Relaxed structures from a DFT study of Cu on Al's site in Al2O3 (R-3c)

They can include metastable forms, forms that only their symmetry keeps from distorting, and reference structures, such as a clean host or a free molecule. Many lattices were held, and may come from another functional. Learned potentials proposed many of the starting structures, and made any amorphous part.

A supercell with the defect (75 Al, 1 Cu and 114 O atoms, net moment 2 μB), relaxed in HSE06:
190
Lattice="4.7596 10.9917 -4.3321 7.1393 -9.6178 -4.3321 -11.8989 -1.374 -4.3321" pbc="T T T"
Al -0.001 -0.001 -11.076
Al 0.001 -2.749 -10.592
Al -2.379 1.375 -10.592
Al 2.381 1.373 -10.59
O -0.923 -4.124 -9.751
O -3.108 -2.862 -9.754
O -0.726 -1.26 -9.754
O -3.305 0.001 -9.755
O -0.726 1.262 -9.751
O -3.111 -5.386 -9.749
O 1.651 -2.86 -9.748
O 4.032 -1.262 -9.747
O 1.461 -0.002 -9.749
O 6.218 0.001 -9.749
O 4.031 1.262 -9.747
O -3.108 2.859 -9.748
O 1.651 2.857 -9.747
O -0.923 4.12 -9.747
O -3.11 5.382 -9.746
Al -4.764 -5.498 -8.904
Al 0 -5.495 -8.904
Al -2.38 -1.374 -8.914
Al 2.384 -1.376 -8.905
Al 7.139 -1.374 -8.907
Al -0.001 2.747 -8.904
Al 4.759 2.748 -8.905
Al -4.759 2.753 -8.904
Al -2.384 6.867 -8.904
Al -4.759 -8.245 -8.424
Al -2.388 -4.136 -8.434
Al 2.379 -4.122 -8.423
Al -4.767 0.014 -8.433
Al 0.016 0 -8.433
Al 4.761 0.001 -8.424
Al 9.519 0 -8.428
Al -2.38 4.121 -8.422
Al 2.379 4.118 -8.423
Al -4.759 8.245 -8.424
O -3.837 -9.619 -7.582
O -6.411 -8.356 -7.582
O -1.652 -8.356 -7.581
O -4.032 -6.76 -7.581
O 0.727 -6.756 -7.58
O -6.217 -5.498 -7.582
O -1.459 -5.498 -7.582
O 3.302 -5.494 -7.579
O -4.032 -4.238 -7.583
O 0.729 -4.234 -7.58
O 5.489 -4.233 -7.581
O -1.623 -2.65 -7.62
O -6.411 -2.637 -7.58
O 3.111 -2.636 -7.582
O 7.868 -2.636 -7.584
O -3.863 -1.391 -7.62
O 0.927 -1.373 -7.584
O 5.683 -1.374 -7.582
O 10.442 -1.374 -7.585
O -6.411 -0.109 -7.582
O -1.652 -0.081 -7.62
O 3.111 -0.111 -7.581
O 7.868 -0.112 -7.585
O -4.034 1.489 -7.583
O 0.732 1.485 -7.582
O 5.489 1.487 -7.582
O 10.247 1.486 -7.585
O -6.218 2.75 -7.581
O -1.458 2.748 -7.58
O 3.303 2.747 -7.581
O 8.062 2.749 -7.584
O -4.032 4.012 -7.582
O 0.728 4.008 -7.58
O 5.488 4.01 -7.581
O -6.411 5.608 -7.581
O -1.653 5.607 -7.579
O 3.109 5.606 -7.582
O -3.837 6.87 -7.581
O 0.921 6.865 -7.573
O -6.41 8.132 -7.584
O -1.652 8.132 -7.58
O -4.03 9.73 -7.581
Al -7.14 -6.871 -6.738
Al -2.381 -6.871 -6.738
Al 2.378 -6.867 -6.737
Al -4.76 -2.754 -6.732
Al 0.006 -2.745 -6.732
Al 4.761 -2.748 -6.738
Al 9.519 -2.747 -6.744
Al -7.14 1.376 -6.738
Al -2.385 1.378 -6.732
Al 2.382 1.374 -6.738
Al 7.141 1.374 -6.744
Al -4.76 5.497 -6.738
Al -0.001 5.493 -6.737
Al 4.759 5.496 -6.738
Al -2.38 9.618 -6.738
Al 2.381 -9.615 -6.257
Al -4.76 -5.498 -6.256
Al -0.001 -5.495 -6.258
Al 4.759 -5.496 -6.257
Al -7.138 -1.374 -6.258
Cu -2.379 -1.374 -6.278
Al 2.383 -1.373 -6.256
Al 7.139 -1.374 -6.26
Al -9.52 2.747 -6.258
Al 0 2.747 -6.258
Al 4.76 2.749 -6.258
Al -4.761 2.75 -6.256
Al -2.38 6.87 -6.257
Al 2.377 6.869 -6.257
Al 7.14 6.87 -6.257
O 4.032 -9.729 -5.418
O 1.65 -8.131 -5.414
O 6.411 -8.133 -5.417
O -0.922 -6.87 -5.415
O 3.837 -6.868 -5.414
O -3.109 -5.615 -5.414
O 1.651 -5.608 -5.414
O 6.411 -5.609 -5.415
O -5.499 -4.018 -5.415
O -0.728 -4.01 -5.417
O 4.034 -4.01 -5.414
O -3.339 -2.802 -5.405
O 1.469 -2.753 -5.415
O -8.062 -2.747 -5.414
O 6.217 -2.748 -5.416
O -10.246 -1.485 -5.413
O -5.487 -1.486 -5.417
O -0.663 -1.491 -5.405
O 4.033 -1.486 -5.415
O -7.868 0.112 -5.415
O 1.658 0.115 -5.413
O 6.409 0.114 -5.419
O -3.137 0.171 -5.404
O -10.442 1.374 -5.415
O -5.688 1.378 -5.413
O -0.923 1.374 -5.417
O 3.84 1.376 -5.415
O -7.871 2.637 -5.415
O -3.11 2.649 -5.415
O 1.652 2.636 -5.415
O 6.411 2.64 -5.417
O -5.489 4.235 -5.415
O -0.728 4.234 -5.414
O 4.031 4.234 -5.415
O -3.303 5.499 -5.414
O 1.458 5.494 -5.413
O 6.216 5.497 -5.415
O -0.729 6.757 -5.414
O 4.03 6.758 -5.417
O 1.651 8.357 -5.418
O 6.412 8.355 -5.414
O 3.837 9.617 -5.418
Al 4.759 -8.244 -4.574
Al -2.374 -4.131 -4.569
Al 2.384 -4.124 -4.572
Al -9.518 0 -4.573
Al -4.77 0 -4.569
Al 0.006 0.01 -4.569
Al 4.761 0 -4.572
Al -2.38 4.127 -4.572
Al 2.38 4.121 -4.573
Al 4.76 8.244 -4.575
Al 2.379 -6.87 -4.091
Al -4.762 -2.752 -4.085
Al 0.006 -2.748 -4.085
Al 4.76 -2.747 -4.09
Al -7.142 1.377 -4.091
Al -2.382 1.379 -4.085
Al 2.384 1.375 -4.091
Al 0.001 5.495 -4.091
Al 4.759 5.496 -4.091
O -1.652 -2.861 -3.254
O -4.031 -1.261 -3.254
O -1.456 0 -3.254
O 3.109 -5.385 -3.249
O 0.924 -4.123 -3.248
O 3.111 -2.861 -3.247
O 0.734 -1.261 -3.242
O -6.219 0.001 -3.249
O 3.304 0.001 -3.248
O -4.034 1.266 -3.241
O 0.731 1.263 -3.249
O -1.651 2.861 -3.248
O 3.109 2.861 -3.249
O 0.922 4.121 -3.249
O 3.108 5.384 -3.25
Al -2.379 -1.374 -2.414
Al 2.383 -1.374 -2.405
Al 0 2.748 -2.406
Al 0.002 -0.002 -1.925
